Relaxed crystal structures

K3OI (Pm-3m), relaxed in r2SCAN+rVV10:
{"group": "Pm-3m", "cell": {"a": 5.25}, "sites": [["K", "3c", 0, 0.5, 0.5], ["O", "1b", 0.5, 0.5, 0.5], ["I", "1a", 0, 0, 0]]}

K3AuO (Pm-3m), relaxed in r2SCAN+rVV10:
{"group": "Pm-3m", "cell": {"a": 5.177}, "sites": [["K", "3c", 0, 0.5, 0.5], ["O", "1b", 0.5, 0.5, 0.5], ["Au", "1a", 0, 0, 0]]}

K4AgI3 (Pm-3m), relaxed in r2SCAN+rVV10:
{"group": "Pm-3m", "cell": {"a": 6.981}, "sites": [["Ag", "1a", 0, 0, 0], ["I", "3c", 0, 0.5, 0.5], ["K", "3d", 0.5, 0, 0], ["K", "1b", 0.5, 0.5, 0.5]]}

K3SI (Pm-3m), relaxed in r2SCAN+rVV10:
{"group": "Pm-3m", "cell": {"a": 5.938}, "sites": [["K", "3c", 0, 0.5, 0.5], ["S", "1b", 0.5, 0.5, 0.5], ["I", "1a", 0, 0, 0]]}

K3AgBr4 (Pm-3m), relaxed in r2SCAN+rVV10:
{"group": "Pm-3m", "cell": {"a": 6.32}, "sites": [["Ag", "1a", 0, 0, 0], ["K", "3c", 0, 0.5, 0.5], ["Br", "3d", 0.5, 0, 0], ["Br", "1b", 0.5, 0.5, 0.5]]}

K3TeF (Pm-3m), relaxed in r2SCAN+rVV10:
{"group": "Pm-3m", "cell": {"a": 5.213}, "sites": [["K", "3c", 0, 0.5, 0.5], ["F", "1b", 0.5, 0.5, 0.5], ["Te", "1a", 0, 0, 0]]}

K3SeF (Pm-3m), relaxed in r2SCAN:
{"group": "Pm-3m", "cell": {"a": 5.093}, "sites": [["K", "3c", 0, 0.5, 0.5], ["F", "1b", 0.5, 0.5, 0.5], ["Se", "1a", 0, 0, 0]]}

NeK3Sb (Pm-3m), relaxed in r2SCAN:
{"group": "Pm-3m", "cell": {"a": 5.524}, "sites": [["K", "3c", 0, 0.5, 0.5], ["Ne", "1b", 0.5, 0.5, 0.5], ["Sb", "1a", 0, 0, 0]]}

KAt (Pm-3m), relaxed in r2SCAN:
{"group": "Pm-3m", "cell": {"a": 4.414}, "sites": [["K", "1a", 0, 0, 0], ["At", "1b", 0.5, 0.5, 0.5]]}

KAt (Pm-3m), relaxed in r2SCAN+rVV10:
{"group": "Pm-3m", "cell": {"a": 4.354}, "sites": [["K", "1a", 0, 0, 0], ["At", "1b", 0.5, 0.5, 0.5]]}

K3NaAt4 (Pm-3m), relaxed in r2SCAN:
{"group": "Pm-3m", "cell": {"a": 7.152}, "sites": [["Na", "1a", 0, 0, 0], ["K", "3c", 0, 0.5, 0.5], ["At", "3d", 0.5, 0, 0], ["At", "1b", 0.5, 0.5, 0.5]]}

K3OBr (Pm-3m), relaxed in r2SCAN+rVV10:
{"group": "Pm-3m", "cell": {"a": 5.149}, "sites": [["K", "3c", 0, 0.5, 0.5], ["O", "1b", 0.5, 0.5, 0.5], ["Br", "1a", 0, 0, 0]]}
